Relaxed crystal structures

Sm(SeO3)Cl (Pnma), relaxed in r2SCAN+rVV10:
{"group": "Pnma", "cell": {"a": 7.185, "b": 7.072, "c": 8.994}, "sites": [["Sm", "4c", 0.11, 0.25, 0.0383], ["Se", "4c", 0.2054, 0.25, 0.6318], ["Cl", "4c", 0.4558, 0.25, 0.1785], ["O", "4c", 0.2533, 0.25, 0.8139], ["O", "8d", 0.1481, 0.575, 0.0671]]}

SmOCl (P4/nmm), relaxed in r2SCAN+rVV10:
{"group": "P4/nmm", "origin": 2, "cell": {"a": 3.97, "c": 6.693}, "sites": [["Sm", "2c", 0.25, 0.25, 0.1734], ["Cl", "2c", 0.25, 0.25, 0.628], ["O", "2a", 0.75, 0.25, 0]]}

SmOCl (R-3m), relaxed in r2SCAN+rVV10:
{"group": "R-3m", "cell": {"a": 3.894, "c": 28.011}, "sites": [["Sm", "6c", 0, 0, 0.3855], ["O", "6c", 0, 0, 0.3027], ["Cl", "6c", 0, 0, 0.1144]]}

SeO2 (Cmce), relaxed in r2SCAN+rVV10:
{"group": "Cmce", "cell": {"a": 5.089, "b": 20.258, "c": 11.387}, "sites": [["Se", "8f", 0, 0.1057, 0.9684], ["Se", "8f", 0, 0.6931, 0.9821], ["Se", "8f", 0, 0.5162, 0.1679], ["O", "8f", 0, 0.0405, 0.8848], ["O", "8f", 0, 0.7651, 0.9194], ["O", "8f", 0, 0.5647, 0.0537], ["O", "16g", 0.2503, 0.1528, 0.8945], ["O", "8e", 0.25, 0.0595, 0.25]]}

SeO2 (Pm), relaxed in r2SCAN+rVV10:
{"group": "Pm", "cell": {"a": 16.977, "b": 5.107, "c": 16.242, "beta": 120.82}, "sites": [["Se", "1a", 0.1194, 0, 0.1035], ["Se", "1b", 0.2445, 0.5, 0.1638], ["O", "2c", 0.1946, 0.2435, 0.1946], ["O", "1a", 0.0295, 0, 0.111], ["O", "1b", 0.343, 0.5, 0.2648], ["Se", "1a", 0.3949, 0, 0.6322], ["Se", "1b", 0.5174, 0.5, 0.7277], ["O", "2c", 0.4436, 0.2452, 0.7264], ["O", "1a", 0.2911, 0, 0.6137], ["O", "1b", 0.5898, 0.5, 0.8436], ["Se", "1a", 0.8789, 0, 0.5859], ["Se", "1b", 1.0036, 0.5, 0.6658], ["O", "2c", 0.9329, 0.2528, 0.6766], ["O", "1a", 0.7791, 0, 0.5765], ["O", "1b", 0.0884, 0.5, 0.7769], ["Se", "1b", 0.2114, 0.5, 0.5807], ["Se", "1a", 0.173, 0, 0.6719], ["O", "2c", 0.1353, 0.256, 0.5854], ["O", "1b", 0.1673, 0.5, 0.4661], ["O", "1a", 0.0792, 0, 0.6775], ["Se", "1b", 0.6875, 0.5, 0.5553], ["Se", "1a", 0.6525, 0, 0.6472], ["O", "2c", 0.6131, 0.2483, 0.5549], ["O", "1b", 0.652, 0.5, 0.4415], ["O", "1a", 0.5689, 0, 0.6679], ["Se", "1a", 0.8997, 0, 0.9267], ["Se", "1b", 0.7673, 0.5, 0.8511], ["O", "2c", 0.8398, 0.2571, 0.8417], ["O", "1a", 0.9864, 0, 0.9098], ["O", "1b", 0.6889, 0.5, 0.7384], ["Se", "1a", 0.4535, 0, 1.0173], ["Se", "1b", 0.3285, 0.5, 0.9017], ["O", "2c", 0.4159, 0.2532, 0.9281], ["O", "1a", 0.5613, 0, 1.0504], ["O", "1b", 0.276, 0.5, 0.7864], ["Se", "1a", 0.1342, 0, 0.3747], ["Se", "1b", 0.0083, 0.5, 0.2642], ["O", "2c", 0.0958, 0.2525, 0.2875], ["O", "1a", 0.243, 0, 0.4066], ["O", "1b", 0.9502, 0.5, 0.1499], ["Se", "1a", 0.6271, 0, 0.3481], ["Se", "1b", 0.5001, 0.5, 0.2503], ["O", "2c", 0.5777, 0.2469, 0.2553], ["O", "1a", 0.7303, 0, 0.3645], ["O", "1b", 0.4303, 0.5, 0.1351], ["Se", "1b", 0.0633, 0.5, 0.9211], ["Se", "1a", 0.1345, 0, 0.8665], ["O", "2c", 0.1515, 0.2539, 0.9525], ["O", "1b", 0.0646, 0.5, 0.0221], ["O", "1a", 0.238, 0, 0.8847], ["Se", "1b", 0.6606, 0.5, 1.0601], ["Se", "1a", 0.6539, 0, 0.9378], ["O", "2c", 0.7147, 0.2477, 1.0275], ["O", "1b", 0.7315, 0.5, 0.1744], ["O", "1a", 0.7184, 0, 0.8901], ["Se", "1b", 0.3367, 0.5, 0.4351], ["Se", "1a", 0.377, 0, 0.3519], ["O", "2c", 0.415, 0.2479, 0.4449], ["O", "1b", 0.366, 0.5, 0.5482], ["O", "1a", 0.4604, 0, 0.3305], ["Se", "1b", 0.8073, 0.5, 0.3771], ["Se", "1a", 0.8384, 0, 0.2793], ["O", "2c", 0.8801, 0.254, 0.3705], ["O", "1b", 0.8506, 0.5, 0.4929], ["O", "1a", 0.9234, 0, 0.2615]]}

SeO2 (Pm), relaxed in r2SCAN+rVV10:
{"group": "Pm", "cell": {"a": 8.243, "b": 5.095, "c": 16.628, "beta": 93.08}, "sites": [["Se", "1a", 0.1352, 0, 0.1035], ["Se", "1b", 0.2909, 0.5, 0.1924], ["O", "2c", 0.1427, 0.2445, 0.1838], ["O", "1a", 0.9453, 0, 0.0777], ["O", "1b", 0.314, 0.5, 0.2902], ["Se", "1a", 0.1361, 0, 0.611], ["Se", "1b", 0.303, 0.5, 0.6884], ["O", "2c", 0.1488, 0.2498, 0.6892], ["O", "1a", 0.9397, 0, 0.5954], ["O", "1b", 0.3533, 0.5, 0.7851], ["Se", "1b", 0.7901, 0.5, 0.5728], ["Se", "1a", 0.6414, 0, 0.6528], ["O", "2c", 0.632, 0.2515, 0.5774], ["O", "1b", 0.81, 0.5, 0.4768], ["O", "1a", 0.4495, 0, 0.6732], ["Se", "1a", 0.8955, 0, 0.9105], ["Se", "1b", 0.7228, 0.5, 0.8282], ["O", "2c", 0.885, 0.2577, 0.8371], ["O", "1a", 0.0929, 0, 0.9229], ["O", "1b", 0.6916, 0.5, 0.7317], ["Se", "1a", 0.845, 0, 0.3964], ["Se", "1b", 0.6849, 0.5, 0.314], ["O", "2c", 0.8464, 0.2509, 0.3216], ["O", "1a", 0.0395, 0, 0.4235], ["O", "1b", 0.6432, 0.5, 0.2188], ["Se", "1b", 0.2395, 0.5, 0.9338], ["Se", "1a", 0.3929, 0, 0.86], ["O", "2c", 0.3971, 0.2504, 0.9368], ["O", "1b", 0.1965, 0.5, 0.0279], ["O", "1a", 0.5874, 0, 0.8448], ["Se", "1b", 0.1916, 0.5, 0.4418], ["Se", "1a", 0.3359, 0, 0.364], ["O", "2c", 0.346, 0.2498, 0.4421], ["O", "1b", 0.1624, 0.5, 0.5385], ["O", "1a", 0.5241, 0, 0.3398]]}

SeO2 (Cccm), relaxed in r2SCAN+rVV10:
{"group": "Cccm", "cell": {"a": 28.504, "b": 11.452, "c": 5.096}, "sites": [["Se", "8l", 0.3229, 0.2081, 0], ["Se", "8l", 0.3863, 0.7988, 0], ["Se", "8l", 0.4691, 0.2069, 0], ["Se", "8l", 0.2652, 0.5809, 0], ["O", "8l", 0.2739, 0.1352, 0], ["O", "8l", 0.4331, 0.8804, 0], ["O", "8l", 0.4204, 0.2801, 0], ["O", "8l", 0.2984, 0.6969, 0], ["O", "16m", 0.3527, 0.1264, 0.2512], ["O", "8h", 0, 0.7873, 0.25], ["O", "8g", 0.7964, 0, 0.25]]}

SeO2 (Cmce), relaxed in r2SCAN:
{"group": "Cmce", "cell": {"a": 5.115, "b": 20.535, "c": 11.804}, "sites": [["Se", "8f", 0, 0.1047, 0.9696], ["Se", "8f", 0, 0.6921, 0.9841], ["Se", "8f", 0, 0.5159, 0.1699], ["O", "8f", 0, 0.0414, 0.8868], ["O", "8f", 0, 0.7628, 0.9228], ["O", "8f", 0, 0.5635, 0.06], ["O", "16g", 0.2508, 0.1518, 0.9005], ["O", "8e", 0.25, 0.0578, 0.25]]}
